Relaxed surfaces of SmCo2Si2 (I4/mmm)

Miller indices refer to the conventional cell with roughly a = 3.9 Å, c = 9.8 Å. A slab's termination, or an adsorbate's site, needn't be the most stable one. Unless it was free, the lattice is the bulk crystal's, which may come from another functional.

A (001) slab (4 Co, 4 Si and 2 Sm atoms), relaxed in RPBE with the first 6 atoms held:
10
Lattice="3.9416 0 0 0 3.9416 0 0 0 24.1203" pbc="T T F"
Si 0 0 6.614
Co 1.971 0 7.688
Co 0 1.971 7.688
Si 1.971 1.971 8.852
Sm 0 0 10.158
Si 1.971 1.971 11.463
Co 1.971 0 12.662
Co 0 1.971 12.662
Si 0 0 13.893
Sm 1.971 1.971 14.954

A (001) slab with H added as an adsorbate (8 Co, 1 H, 8 Si and 4 Sm atoms), relaxed in RPBE with the first 12 atoms held:
21
Lattice="3.9416 3.9416 0 -3.9416 3.9416 0 0 0 24.1203" pbc="T T F"
Si 0 0 6.614
Si 0 3.942 6.614
Co 0 1.971 7.688
Co -1.971 3.942 7.688
Co 1.971 3.942 7.688
Co 0 5.912 7.688
Si -1.971 1.971 8.852
Si 1.971 1.971 8.852
Sm 0 0 10.158
Sm 0 3.942 10.158
Si -1.971 1.971 11.463
Si 1.971 1.971 11.463
Co 0 1.971 12.646
Co 1.97 3.942 12.608
Co 0 5.912 12.646
Co -1.971 3.942 12.687
Si 0.058 3.942 13.853
Si 3.883 3.942 13.852
Sm -1.971 2.101 15.022
Sm -1.971 5.782 15.022
H -1.975 3.942 16.392

A (001) slab with H added as an adsorbate (8 Co, 1 H, 8 Si and 4 Sm atoms), relaxed in RPBE with the first 12 atoms held:
21
Lattice="3.9416 3.9416 0 -3.9416 3.9416 0 0 0 24.1203" pbc="T T F"
Sm -1.971 1.971 6.675
Sm 1.971 1.971 6.675
Si 0 0 7.738
Si 0 3.942 7.738
Co 0 1.971 8.971
Co -1.971 3.942 8.971
Co 1.971 3.942 8.971
Co 0 5.912 8.971
Si -1.971 1.971 10.158
Si 1.971 1.971 10.158
Sm 0 0 11.463
Sm 0 3.942 11.463
Si -1.971 1.971 12.826
Si 1.971 1.971 12.826
Co 0 1.96 13.969
Co -1.982 3.942 13.969
Co 1.982 3.942 13.969
Co 0 5.923 13.969
Si 0 3.942 15.035
Si 0 0 15.182
H 0 0 16.692

A (001) slab with H added as an adsorbate (8 Co, 1 H, 8 Si and 4 Sm atoms), relaxed in RPBE with the first 12 atoms held:
21
Lattice="3.9416 3.9416 0 -3.9416 3.9416 0 0 0 24.1203" pbc="T T F"
Si 0 0 6.614
Si 0 3.942 6.614
Co 0 1.971 7.688
Co -1.971 3.942 7.688
Co 1.971 3.942 7.688
Co 0 5.912 7.688
Si -1.971 1.971 8.852
Si 1.971 1.971 8.852
Sm 0 0 10.158
Sm 0 3.942 10.158
Si -1.971 1.971 11.463
Si 1.971 1.971 11.463
Co 0 1.99 12.683
Co -1.952 3.942 12.683
Co 1.952 3.942 12.683
Co 0 5.893 12.683
Si 0 0 13.751
Si 0 3.941 13.934
Sm -1.971 1.971 14.947
Sm 1.971 1.971 14.947
H 0 7.878 15.525

A (001) slab with N added as an adsorbate (8 Co, 1 N, 8 Si and 4 Sm atoms), relaxed in RPBE with the first 12 atoms held:
21
Lattice="3.9416 3.9416 0 -3.9416 3.9416 0 0 0 24.1203" pbc="T T F"
Si 0 0 6.614
Si 0 3.942 6.614
Co 0 1.971 7.688
Co -1.971 3.942 7.688
Co 1.971 3.942 7.688
Co 0 5.912 7.688
Si -1.971 1.971 8.852
Si 1.971 1.971 8.852
Sm 0 0 10.158
Sm 0 3.942 10.158
Si -1.971 1.971 11.463
Si 1.971 1.971 11.463
Co -1.946 3.939 12.649
Co 1.946 3.939 12.649
Co 0 5.864 12.617
Co 0 1.978 12.666
Si 0 0.013 13.816
Si 0 3.919 13.936
Sm -1.868 5.995 15.063
Sm 1.868 5.995 15.063
N 0 7.484 15.539

A (001) slab with N added as an adsorbate (8 Co, 1 N, 8 Si and 4 Sm atoms), relaxed in RPBE with the first 12 atoms held:
21
Lattice="3.9416 3.9416 0 -3.9416 3.9416 0 0 0 24.1203" pbc="T T F"
Si 0 0 6.614
Si 0 3.942 6.614
Co 0 1.971 7.688
Co -1.971 3.942 7.688
Co 1.971 3.942 7.688
Co 0 5.912 7.688
Si -1.971 1.971 8.852
Si 1.971 1.971 8.852
Sm 0 0 10.158
Sm 0 3.942 10.158
Si -1.971 1.971 11.463
Si 1.971 1.971 11.463
Co -1.935 3.939 12.632
Co 0.002 5.877 12.632
Co 0.001 1.988 12.656
Co 1.954 3.941 12.656
Si -0.013 0.013 13.819
Si 0.012 3.929 13.938
Sm -1.956 5.897 15.043
Sm -2.072 2.072 15.077
N -3.762 3.762 15.556

A (001) slab with N added as an adsorbate (8 Co, 1 N, 8 Si and 4 Sm atoms), relaxed in RPBE with the first 12 atoms held:
21
Lattice="3.9416 3.9416 0 -3.9416 3.9416 0 0 0 24.1203" pbc="T T F"
Si 0 0 6.614
Si 0 3.942 6.614
Co 0 1.971 7.688
Co -1.971 3.942 7.688
Co 1.971 3.942 7.688
Co 0 5.912 7.688
Si -1.971 1.971 8.852
Si 1.971 1.971 8.852
Sm 0 0 10.158
Sm 0 3.942 10.158
Si -1.971 1.971 11.463
Si 1.971 1.971 11.463
Co 0 2.001 12.643
Co -1.941 3.942 12.643
Co 1.941 3.942 12.643
Co 0 5.883 12.643
Si 0 0 13.814
Si 0 3.942 13.946
Sm -1.971 1.971 15.056
Sm 1.971 1.971 15.056
N 0 0 15.561
